Relaxed crystal structures

MnCu4C2S2 (P-42m), relaxed in r2SCAN+rVV10:
{"group": "P-42m", "cell": {"a": 3.448, "c": 21.778}, "sites": [["Mn", "2g", 0, 0, 0.318], ["Cu", "4n", 0.2507, 0.2507, 0.0428], ["Cu", "4n", 0.2575, 0.2575, 0.8715], ["C", "4j", 0.1992, 0.5, 0.5], ["S", "2g", 0, 0, 0.2099], ["S", "2h", 0.5, 0.5, 0.3414]]}

MnCu4C2S2 (P-1), relaxed in r2SCAN+rVV10:
{"group": "P-1", "cell": {"a": 4.229, "b": 4.207, "c": 50.436, "alpha": 89.2, "beta": 88.01, "gamma": 119.52}, "sites": [["Cu", "2i", 0.319, -0.0108, 0.0207], ["Cu", "2i", -0.0131, 0.321, 0.0207], ["Cu", "2i", 0.6522, 0.654, 0.0208], ["Cu", "2i", -0.0432, -0.037, 0.0627], ["Cu", "2i", 0.2895, 0.63, 0.062], ["Cu", "2i", 0.624, 0.2959, 0.0621], ["S", "2i", 0.3413, 0.3486, 0.1221], ["Cu", "2i", 0.9276, 0.5903, 0.1042], ["Cu", "2i", 0.5798, -0.0658, 0.104], ["Cu", "2i", 0.2652, 0.2659, 0.1664], ["S", "2i", 0.702, 0.1388, 0.1795], ["Cu", "2i", 0.7086, 0.6478, 0.2001], ["Cu", "2i", 1.0253, 0.3106, 0.2174], ["S", "2i", 0.0673, 0.8219, 0.2386], ["Cu", "2i", 0.4818, 0.4121, 0.2506], ["Mn", "2i", 0.0006, 0.7756, 0.2912], ["S", "2i", 0.3299, 0.441, 0.2944], ["Mn", "2i", 0.3079, 0.4016, 0.3493], ["S", "2i", -0.0269, 0.7381, 0.345], ["Mn", "2i", -0.0745, 0.7282, 0.3936], ["S", "2i", 0.2587, 0.3908, 0.3996], ["C", "2i", -0.1429, 0.0183, 0.4668], ["C", "2i", 0.1905, 0.6847, 0.4668], ["C", "2i", 0.5235, 0.3514, 0.4668], ["C", "2i", 0.5234, 0.0175, 0.4668], ["C", "2i", 0.19, 0.3507, 0.4669], ["C", "2i", 0.8568, 0.6842, 0.4667]]}

MnCu4C2S2 (P1), relaxed in r2SCAN+rVV10:
{"group": "P1", "cell": {"a": 4.259, "b": 4.236, "c": 49.52, "alpha": 89.26, "beta": 88.85, "gamma": 119.84}, "sites": [["Cu", "1a", 0, 0, 0], ["Cu", "1a", 0.3333, 0.6662, 0.0001], ["Cu", "1a", 0.6662, 0.3327, 0.0003], ["Cu", "1a", 0.317, -0.0147, 0.0425], ["Cu", "1a", -0.0174, 0.3202, 0.0425], ["Cu", "1a", 0.6482, 0.6519, 0.0424], ["Cu", "1a", 0.6216, -0.0288, 0.0848], ["Cu", "1a", -0.0352, 0.63, 0.0846], ["Cu", "1a", 0.3084, 0.3152, 0.0843], ["Cu", "1a", 0.6812, 0.0132, 0.9579], ["Cu", "1a", 0.016, 0.6788, 0.9579], ["Cu", "1a", 0.3529, 0.3483, 0.9578], ["Cu", "1a", 0.3699, 0.0251, 0.9156], ["Cu", "1a", 0.0333, 0.362, 0.9164], ["Cu", "1a", 0.697, 0.6905, 0.9156], ["S", "1a", -0.0448, -0.0364, 0.1184], ["Cu", "1a", 0.798, 0.7333, 0.1608], ["S", "1a", 0.2397, 0.6096, 0.1741], ["Cu", "1a", 0.2559, 0.1252, 0.1943], ["Cu", "1a", 0.5709, -0.2067, 0.2124], ["S", "1a", 0.6173, 0.3072, 0.2338], ["Cu", "1a", 0.0362, -0.1044, 0.2459], ["Mn", "1a", 0.556, 0.2693, 0.2871], ["S", "1a", -0.1083, -0.0636, 0.2903], ["Mn", "1a", -0.1263, -0.0946, 0.3455], ["S", "1a", 0.5417, 0.2402, 0.3414], ["Mn", "1a", 0.5505, 0.2376, 0.3909], ["S", "1a", -0.1191, -0.098, 0.3967], ["S", "1a", 0.0563, 0.0386, 0.8775], ["Cu", "1a", 0.3664, 0.678, 0.8714], ["Cu", "1a", -0.0785, -0.2827, 0.8356], ["S", "1a", 0.4575, -0.2167, 0.8231], ["Cu", "1a", 0.449, 0.2785, 0.8029], ["Cu", "1a", 0.114, 0.603, 0.7846], ["S", "1a", 0.0733, 0.0923, 0.7639], ["Cu", "1a", 0.6491, 0.5059, 0.7515], ["Mn", "1a", 0.1366, 0.1331, 0.7098], ["S", "1a", 0.8003, 0.4657, 0.7073], ["Mn", "1a", 0.8152, 0.4952, 0.6518], ["S", "1a", 0.1478, 0.1607, 0.656], ["Mn", "1a", 0.1396, 0.1637, 0.6063], ["S", "1a", 0.8091, 0.4992, 0.6009], ["C", "1a", -0.1385, -0.1065, 0.4653], ["C", "1a", 0.1949, 0.5602, 0.4651], ["C", "1a", 0.5283, 0.2269, 0.4651], ["C", "1a", 0.1947, -0.1062, 0.4652], ["C", "1a", -0.1383, 0.2271, 0.4652], ["C", "1a", 0.5283, 0.5607, 0.4652], ["C", "1a", -0.1661, -0.1342, 0.5328], ["C", "1a", 0.1672, 0.5329, 0.5328], ["C", "1a", 0.5009, 0.1995, 0.5328], ["C", "1a", 0.5007, -0.1343, 0.5329], ["C", "1a", -0.1659, 0.5325, 0.5327], ["C", "1a", 0.1673, 0.199, 0.533]]}

MnCu4C2S2 (P-1), relaxed in r2SCAN+rVV10:
{"group": "P-1", "cell": {"a": 4.203, "b": 4.971, "c": 49.172, "alpha": 92.08, "beta": 92.07, "gamma": 90.15}, "sites": [["Cu", "2i", 0.2543, -0.2459, 0.0142], ["Cu", "2i", 0.2586, 0.2528, 0.0144], ["Cu", "2i", 0.7637, 0.0151, 0.03], ["Cu", "2i", 0.7611, 0.5176, 0.03], ["Cu", "2i", 0.2782, 0.0165, 0.0585], ["Cu", "2i", 0.2713, 0.5185, 0.0588], ["Cu", "2i", -0.2312, 0.2958, 0.0737], ["Cu", "2i", -0.1973, 0.7846, 0.075], ["S", "2i", 0.7317, 0.0795, 0.1144], ["Cu", "2i", 0.2469, 0.2684, 0.1042], ["Cu", "2i", 0.3286, 0.754, 0.1036], ["S", "2i", 0.2542, 0.5903, 0.1478], ["Cu", "2i", 0.941, 0.2463, 0.1554], ["Cu", "2i", 0.758, 0.749, 0.1481], ["S", "2i", 0.7706, 0.0735, 0.1933], ["Cu", "2i", 0.2885, 0.2493, 0.2013], ["Cu", "2i", 0.4173, 0.7282, 0.1908], ["S", "2i", 0.2428, 0.6152, 0.2333], ["Cu", "2i", 0.8326, 0.2839, 0.2341], ["Cu", "2i", 0.7443, 0.7847, 0.243], ["S", "2i", 0.806, 0.1205, 0.2765], ["Mn", "2i", 0.3141, 0.3707, 0.2752], ["S", "2i", 0.3188, 0.6354, 0.3166], ["Mn", "2i", 0.8195, 0.8662, 0.3165], ["S", "2i", 0.8367, 0.1527, 0.3566], ["Mn", "2i", 0.338, 0.3903, 0.3581], ["S", "2i", 0.3551, 0.6384, 0.3995], ["Mn", "2i", 0.8517, 0.8205, 0.3903], ["C", "2i", -0.1814, -0.013, 0.4657], ["C", "2i", 0.4841, -0.0128, 0.4659], ["C", "2i", 0.3189, 0.2372, 0.4658], ["C", "2i", 0.9844, 0.2373, 0.4657], ["C", "2i", -0.1814, 0.4872, 0.4659], ["C", "2i", 0.4845, 0.4874, 0.4661], ["C", "2i", 0.319, 0.7372, 0.4662], ["C", "2i", 0.9845, 0.7371, 0.4659]]}

MnCu4C2S2 (P-1), relaxed in r2SCAN+rVV10:
{"group": "P-1", "cell": {"a": 4.167, "b": 4.969, "c": 50.175, "alpha": 93.16, "beta": 90.88, "gamma": 90.07}, "sites": [["Cu", "2i", 0.2515, 0.1285, 0.0076], ["Cu", "2i", 0.2515, 0.629, 0.0078], ["Cu", "2i", 0.7567, 0.1455, 0.0358], ["Cu", "2i", 0.7565, 0.6444, 0.0358], ["Cu", "2i", 0.2597, 0.4025, 0.0511], ["Cu", "2i", 0.2591, 0.9028, 0.0515], ["Cu", "2i", 0.7651, 0.4187, 0.0792], ["Cu", "2i", 0.7643, 0.9185, 0.0795], ["Cu", "2i", 0.2664, 0.1728, 0.0948], ["Cu", "2i", 0.2695, 0.6823, 0.0951], ["Cu", "2i", 0.7667, 0.1884, 0.1239], ["Cu", "2i", 0.7734, 0.6921, 0.124], ["S", "2i", 0.262, 0.4515, 0.1351], ["Cu", "2i", 0.2724, 0.9695, 0.1431], ["S", "2i", 0.791, 0.9791, 0.167], ["Cu", "2i", 0.4832, 0.6378, 0.1763], ["S", "2i", 0.305, 0.442, 0.2108], ["Mn", "2i", 0.8035, 0.2038, 0.2115], ["S", "2i", 0.8256, 0.959, 0.2504], ["Mn", "2i", 0.3258, 0.7244, 0.2505], ["S", "2i", 0.3318, 0.4585, 0.288], ["Cu", "2i", 0.8313, 0.2576, 0.2875], ["S", "2i", 0.8389, 0.998, 0.3241], ["Mn", "2i", 0.3389, 0.7634, 0.3261], ["S", "2i", 0.3464, 0.5085, 0.3647], ["Mn", "2i", 0.8462, 0.2658, 0.365], ["S", "2i", 0.8527, 1.0026, 0.4015], ["Cu", "2i", 0.351, 0.873, 0.3929], ["C", "2i", -0.0103, -0.0189, 0.4666], ["C", "2i", 0.3246, -0.0189, 0.4665], ["C", "2i", 0.4897, 0.231, 0.4664], ["C", "2i", 0.8247, 0.2311, 0.4665], ["C", "2i", -0.0105, 0.481, 0.4664], ["C", "2i", 0.3247, 0.4809, 0.4663], ["C", "2i", 0.4897, 0.731, 0.4664], ["C", "2i", 0.8248, 0.7311, 0.4665]]}

MnCu4C2S2 (P1), relaxed in r2SCAN+rVV10:
{"group": "P1", "cell": {"a": 4.269, "b": 4.256, "c": 48.893, "alpha": 89.53, "beta": 89.96, "gamma": 120.11}, "sites": [["Cu", "1a", 0, 0, 0], ["Cu", "1a", 0.3335, 0.6668, -0.0004], ["Cu", "1a", 0.6669, 0.3334, -0.0002], ["Cu", "1a", 0.3297, -0.0062, 0.0426], ["Cu", "1a", -0.0044, 0.33, 0.0425], ["Cu", "1a", 0.6594, 0.6596, 0.0425], ["Cu", "1a", 0.6541, -0.0109, 0.085], ["Cu", "1a", -0.01, 0.6527, 0.085], ["Cu", "1a", 0.3264, 0.3248, 0.085], ["Cu", "1a", 0.6712, 0.0059, 0.957], ["Cu", "1a", 0.0041, 0.6709, 0.957], ["Cu", "1a", 0.3392, 0.34, 0.957], ["Cu", "1a", 0.3515, 0.0111, 0.9146], ["Cu", "1a", 0.0081, 0.3539, 0.9141], ["Cu", "1a", 0.6654, 0.6685, 0.9141], ["S", "1a", -0.0129, -0.0152, 0.1238], ["Cu", "1a", 0.6519, 0.3143, 0.1292], ["Mn", "1a", -0.0112, -0.0112, 0.1783], ["S", "1a", 0.6554, 0.3222, 0.1773], ["Mn", "1a", 0.6431, 0.2992, 0.2305], ["S", "1a", -0.0243, -0.0356, 0.2309], ["Mn", "1a", -0.0337, -0.0533, 0.285], ["S", "1a", 0.6342, 0.2823, 0.2839], ["Mn", "1a", 0.6253, 0.2657, 0.337], ["S", "1a", -0.0422, -0.0691, 0.3375], ["Mn", "1a", -0.0518, -0.0868, 0.3915], ["S", "1a", 0.6162, 0.2489, 0.3906], ["Mn", "1a", 0.5966, 0.2068, 0.4439], ["S", "1a", -0.0714, -0.1281, 0.4437], ["Cu", "1a", 0.0654, 0.1573, 0.4863], ["S", "1a", 0.5689, 0.1639, 0.4997], ["Cu", "1a", 0.539, 0.6508, 0.5189], ["Cu", "1a", 0.8984, 0.3766, 0.54], ["S", "1a", -0.0496, 0.8978, 0.5588], ["Cu", "1a", 0.3946, 0.4868, 0.5731], ["Cu", "1a", 0.0773, -0.1359, 0.6047], ["S", "1a", 0.2255, 0.4506, 0.6185], ["Cu", "1a", 0.693, -0.0291, 0.639], ["Cu", "1a", 0.0464, 0.6474, 0.6579], ["S", "1a", 0.5519, 0.1718, 0.6794], ["Cu", "1a", 0.0081, 0.0885, 0.6879], ["C", "1a", 0.0336, 0.0325, 0.7463], ["C", "1a", 0.3668, 0.6994, 0.7466], ["C", "1a", 0.6999, 0.3657, 0.7468], ["C", "1a", 0.3671, 0.0326, 0.7468], ["C", "1a", 0.0332, 0.3663, 0.7465], ["C", "1a", 0.6995, 0.6987, 0.7465], ["C", "1a", 0.3632, 0.0258, 0.8149], ["C", "1a", 0.0298, 0.3592, 0.8149], ["C", "1a", 0.6963, 0.6923, 0.8149], ["C", "1a", 0.6962, 0.0257, 0.8149], ["C", "1a", 0.0296, 0.6923, 0.8149], ["C", "1a", 0.363, 0.3592, 0.8149], ["S", "1a", 0.018, 0.0159, 0.8807]]}

MnCu4C2S2 (P1), relaxed in r2SCAN+rVV10:
{"group": "P1", "cell": {"a": 4.175, "b": 4.974, "c": 49.787, "alpha": 90.5, "beta": 90.87, "gamma": 89.98}, "sites": [["Cu", "1a", 0.25, 0.125, 0.0078], ["Cu", "1a", 0.2501, 0.6255, 0.008], ["Cu", "1a", 0.7553, 0.1294, 0.0363], ["Cu", "1a", 0.7552, 0.6286, 0.0362], ["Cu", "1a", 0.2583, 0.3795, 0.0516], ["Cu", "1a", 0.2579, 0.8795, 0.0519], ["Cu", "1a", 0.7638, 0.3849, 0.0798], ["Cu", "1a", 0.7632, 0.8835, 0.0802], ["Cu", "1a", 0.2647, 0.13, 0.0954], ["Cu", "1a", 0.2689, 0.639, 0.0959], ["Cu", "1a", 0.7639, 0.1384, 0.1243], ["Cu", "1a", 0.7725, 0.6427, 0.1251], ["Cu", "1a", 0.7471, 0.8753, 0.9927], ["Cu", "1a", 0.7472, 0.3738, 0.9925], ["Cu", "1a", 0.2418, 0.8701, 0.9641], ["Cu", "1a", 0.242, 0.3719, 0.9642], ["Cu", "1a", 0.739, 0.6202, 0.9492], ["Cu", "1a", 0.7391, 0.1197, 0.9485], ["Cu", "1a", 0.2338, 0.6161, 0.9204], ["Cu", "1a", 0.2338, 0.1166, 0.9203], ["Cu", "1a", 0.7311, 0.8694, 0.9051], ["Cu", "1a", 0.731, 0.3596, 0.905], ["Cu", "1a", 0.2255, 0.8636, 0.875], ["Cu", "1a", 0.2255, 0.3638, 0.8749], ["S", "1a", 0.7236, 0.6121, 0.8664], ["Cu", "1a", 0.7214, 0.1076, 0.8535], ["S", "1a", 0.2181, 0.1098, 0.8358], ["S", "1a", 0.2579, 0.392, 0.1364], ["Cu", "1a", 0.2702, 0.9076, 0.144], ["S", "1a", 0.7912, 0.9092, 0.1688], ["Cu", "1a", 0.4941, 0.5504, 0.1769], ["Cu", "1a", 0.943, 0.7043, 0.2102], ["Cu", "1a", 0.7696, 0.1904, 0.2069], ["S", "1a", 0.2717, 0.3576, 0.2114], ["S", "1a", 0.8537, 0.9213, 0.2486], ["Cu", "1a", 0.3619, 0.1245, 0.2519], ["S", "1a", 0.3541, 0.4205, 0.2867], ["Mn", "1a", 0.8537, 0.6489, 0.2874], ["S", "1a", 0.8619, 0.9206, 0.327], ["Mn", "1a", 0.3616, 0.1597, 0.3264], ["S", "1a", 0.3691, 0.426, 0.3666], ["Mn", "1a", 0.8692, 0.6661, 0.3677], ["S", "1a", 0.8765, 0.9348, 0.4074], ["Mn", "1a", 0.3763, 0.1687, 0.4067], ["S", "1a", 0.3833, 0.4586, 0.4447], ["Cu", "1a", 0.8832, 0.6588, 0.4445], ["S", "1a", 0.89, 0.9422, 0.4815], ["Mn", "1a", 0.3902, 0.1755, 0.4827], ["S", "1a", 0.3975, 0.4397, 0.5226], ["Mn", "1a", 0.8972, 0.6797, 0.5213], ["S", "1a", 0.9047, 0.9439, 0.5616], ["Mn", "1a", 0.4049, 0.1834, 0.5632], ["S", "1a", 0.4119, 0.4664, 0.6023], ["Mn", "1a", 0.9119, 0.7059, 0.6031], ["S", "1a", 0.9184, 0.9966, 0.6394], ["Cu", "1a", 0.4168, 0.1192, 0.6305], ["C", "1a", 0.0611, 0.0696, 0.705], ["C", "1a", 0.396, 0.0695, 0.7048], ["C", "1a", 0.5611, 0.3195, 0.7047], ["C", "1a", 0.8962, 0.3195, 0.7048], ["C", "1a", 0.061, 0.5695, 0.7047], ["C", "1a", 0.396, 0.5696, 0.7046], ["C", "1a", 0.5611, 0.8195, 0.7048], ["C", "1a", 0.896, 0.8196, 0.7049], ["C", "1a", 0.0759, 0.0761, 0.772], ["C", "1a", 0.7411, 0.0761, 0.7722], ["C", "1a", 0.576, 0.3261, 0.7722], ["C", "1a", 0.2411, 0.3261, 0.7721], ["C", "1a", 0.0762, 0.5761, 0.7723], ["C", "1a", 0.7411, 0.5761, 0.7724], ["C", "1a", 0.576, 0.8261, 0.7723], ["C", "1a", 0.2411, 0.826, 0.7722]]}

MnCu4C2S2 (P1), relaxed in r2SCAN+rVV10:
{"group": "P1", "cell": {"a": 4.194, "b": 4.965, "c": 48.714, "alpha": 90.79, "beta": 88.42, "gamma": 89.91}, "sites": [["Cu", "1a", 0.25, 0.25, 0.0143], ["Cu", "1a", 0.2502, 0.7488, 0.0143], ["Cu", "1a", 0.7455, 0.001, 0.0301], ["Cu", "1a", 0.7446, 0.4998, 0.0301], ["Cu", "1a", 0.237, 0.0083, 0.0586], ["Cu", "1a", 0.2357, 0.5078, 0.0592], ["Cu", "1a", 0.7333, 0.2627, 0.0753], ["Cu", "1a", 0.7287, 0.7532, 0.0747], ["Cu", "1a", 0.223, 0.271, 0.1047], ["Cu", "1a", 0.2134, 0.7685, 0.1041], ["Cu", "1a", 0.7594, 0.2423, 0.9853], ["Cu", "1a", 0.7594, 0.7439, 0.9854], ["Cu", "1a", 0.2643, -0.0084, 0.97], ["Cu", "1a", 0.2643, 0.4912, 0.9694], ["Cu", "1a", 0.7734, -0.0144, 0.9407], ["Cu", "1a", 0.7735, 0.4858, 0.9405], ["Cu", "1a", 0.2785, 0.2384, 0.925], ["Cu", "1a", 0.2786, 0.7282, 0.9251], ["Cu", "1a", 0.7878, 0.2282, 0.8946], ["Cu", "1a", 0.788, 0.7286, 0.8942], ["S", "1a", 0.2889, -0.0259, 0.8855], ["Cu", "1a", 0.2949, 0.4706, 0.8725], ["S", "1a", 0.8004, 0.4696, 0.8545], ["S", "1a", 0.7117, 0.0223, 0.117], ["Cu", "1a", 0.7106, 0.5374, 0.1237], ["S", "1a", 0.2293, 0.5364, 0.15], ["Cu", "1a", 0.895, 0.2054, 0.1598], ["Cu", "1a", 0.3474, 0.345, 0.1936], ["Cu", "1a", 0.177, 0.836, 0.1858], ["S", "1a", 0.6728, 0.9762, 0.1939], ["S", "1a", 0.2207, 0.5536, 0.2348], ["Cu", "1a", 0.862, 0.2294, 0.2275], ["Cu", "1a", 0.723, 0.7406, 0.2405], ["Mn", "1a", 0.2146, 0.296, 0.2766], ["S", "1a", 0.713, 0.0568, 0.2748], ["S", "1a", 0.2053, 0.5732, 0.3169], ["Mn", "1a", 0.7059, 0.8071, 0.316], ["S", "1a", 0.6916, 0.0769, 0.3572], ["Mn", "1a", 0.1911, 0.3127, 0.3578], ["S", "1a", 0.1781, 0.582, 0.3989], ["Mn", "1a", 0.6781, 0.8177, 0.3981], ["S", "1a", 0.6651, 0.0888, 0.4392], ["Mn", "1a", 0.1645, 0.3254, 0.4401], ["S", "1a", 0.1508, 0.5904, 0.4816], ["Mn", "1a", 0.6509, 0.8249, 0.4796], ["S", "1a", 0.6405, 0.102, 0.5201], ["Mn", "1a", 0.1407, 0.3377, 0.5234], ["S", "1a", 0.1025, 0.5855, 0.5658], ["Mn", "1a", 0.6057, 0.8082, 0.5579], ["S", "1a", 0.5718, 0.1086, 0.5961], ["Cu", "1a", 0.0664, 0.2724, 0.6029], ["Cu", "1a", 0.2693, 0.748, 0.6101], ["S", "1a", 0.224, 0.6657, 0.6547], ["Cu", "1a", 0.7393, 0.4515, 0.6494], ["Cu", "1a", 0.762, 0.9574, 0.6369], ["Cu", "1a", 0.2413, 0.1719, 0.6544], ["C", "1a", 0.0237, -0.0806, 0.7208], ["C", "1a", 0.1891, 0.1694, 0.7206], ["C", "1a", 0.5241, 0.1694, 0.7206], ["C", "1a", 0.6893, 0.4196, 0.7208], ["C", "1a", 0.0238, 0.4197, 0.7209], ["C", "1a", 0.1891, 0.6695, 0.7211], ["C", "1a", 0.5237, 0.6696, 0.7209], ["C", "1a", 0.6893, 0.9194, 0.7208], ["C", "1a", -0.189, 0.1783, 0.7895], ["C", "1a", 0.6456, -0.0716, 0.7896], ["C", "1a", 0.3111, 0.4284, 0.7895], ["C", "1a", 0.1454, 0.1784, 0.7896], ["C", "1a", -0.1889, 0.6784, 0.7894], ["C", "1a", 0.6455, 0.4284, 0.7894], ["C", "1a", 0.3109, 0.9284, 0.7896], ["C", "1a", 0.1455, 0.6785, 0.7895]]}

MnCu4C2S2 (P-1), relaxed in r2SCAN+rVV10:
{"group": "P-1", "cell": {"a": 4.225, "b": 4.9, "c": 24.642, "alpha": 84.16, "beta": 88.95, "gamma": 89.78}, "sites": [["Mn", "2i", 0.1874, 0.2431, 0.1865], ["Mn", "2i", 0.2253, 0.236, 0.8523], ["Cu", "2i", 0.0716, 0.0737, 0.6411], ["Cu", "2i", 0.0707, 0.8638, 0.5452], ["Cu", "2i", 0.0748, 0.636, 0.4551], ["Cu", "2i", 0.0961, 0.4061, 0.3634], ["Cu", "2i", 0.4088, 0.487, 0.5876], ["Cu", "2i", 0.4262, 0.25, 0.4988], ["Cu", "2i", 0.4313, 0.0217, 0.4122], ["Cu", "2i", 0.4357, 0.4597, 0.271], ["C", "2i", 0.0832, 0.1255, 0.9994], ["C", "2i", 0.0833, 0.6243, 0.0006], ["C", "2i", 0.417, 0.1256, 0.9994], ["C", "2i", 0.4167, 0.6245, 0.0006], ["S", "2i", 0.0782, 0.7427, 0.7183], ["S", "2i", 0.2861, 0.7289, 0.8675], ["S", "2i", 0.2662, 0.7454, 0.1946], ["S", "2i", 0.4317, 0.7671, 0.3369]]}

MnCu4C2S2 (P-1), relaxed in r2SCAN+rVV10:
{"group": "P-1", "cell": {"a": 4.194, "b": 4.912, "c": 50.34, "alpha": 88.75, "beta": 89.64, "gamma": 89.91}, "sites": [["Cu", "2i", 0.9283, 0.7498, -0.0001], ["Cu", "2i", 0.4263, 0.8851, 0.0217], ["Cu", "2i", 0.5706, 0.3838, 0.0215], ["Cu", "2i", 0.926, 0.0177, 0.0434], ["Cu", "2i", 0.0687, 0.518, 0.0435], ["Cu", "2i", 0.4258, 0.155, 0.0652], ["Cu", "2i", 0.5669, 0.6526, 0.0648], ["Cu", "2i", 0.9241, 0.2859, 0.0873], ["Cu", "2i", 0.0624, 0.7845, 0.0868], ["Cu", "2i", 0.5694, 0.9306, 0.1076], ["Cu", "2i", 0.4199, 0.4193, 0.1083], ["Cu", "2i", 0.0695, 0.0523, 0.1312], ["Cu", "2i", 0.9117, 0.5333, 0.1338], ["S", "2i", 0.4119, 0.7071, 0.1452], ["S", "2i", 0.9114, 0.2228, 0.1736], ["Mn", "2i", 0.4118, 0.0046, 0.1837], ["Mn", "2i", 0.9271, 0.4465, 0.2157], ["S", "2i", 0.4253, 0.6805, 0.2178], ["Cu", "2i", 0.4214, 0.9482, 0.2549], ["S", "2i", 0.9211, 0.1576, 0.2538], ["Mn", "2i", 0.9192, 0.4406, 0.2909], ["S", "2i", 0.4189, 0.6693, 0.2916], ["Cu", "2i", 0.4163, 0.926, 0.3286], ["S", "2i", 0.9163, 0.145, 0.3281], ["Mn", "2i", 0.9137, 0.4103, 0.3665], ["S", "2i", 0.4136, 0.6435, 0.3653], ["Cu", "2i", 0.4122, -0.0092, 0.3933], ["S", "2i", 0.9112, 0.121, 0.4023], ["C", "2i", 0.0026, 0.0077, 0.4669], ["C", "2i", 0.3367, 0.0079, 0.4668], ["C", "2i", 0.5027, 0.2577, 0.4668], ["C", "2i", 0.8367, 0.2578, 0.4669], ["C", "2i", 0.0026, 0.5077, 0.4667], ["C", "2i", 0.3367, 0.5078, 0.4666], ["C", "2i", 0.5027, 0.7578, 0.4666], ["C", "2i", 0.8369, 0.7579, 0.4667]]}
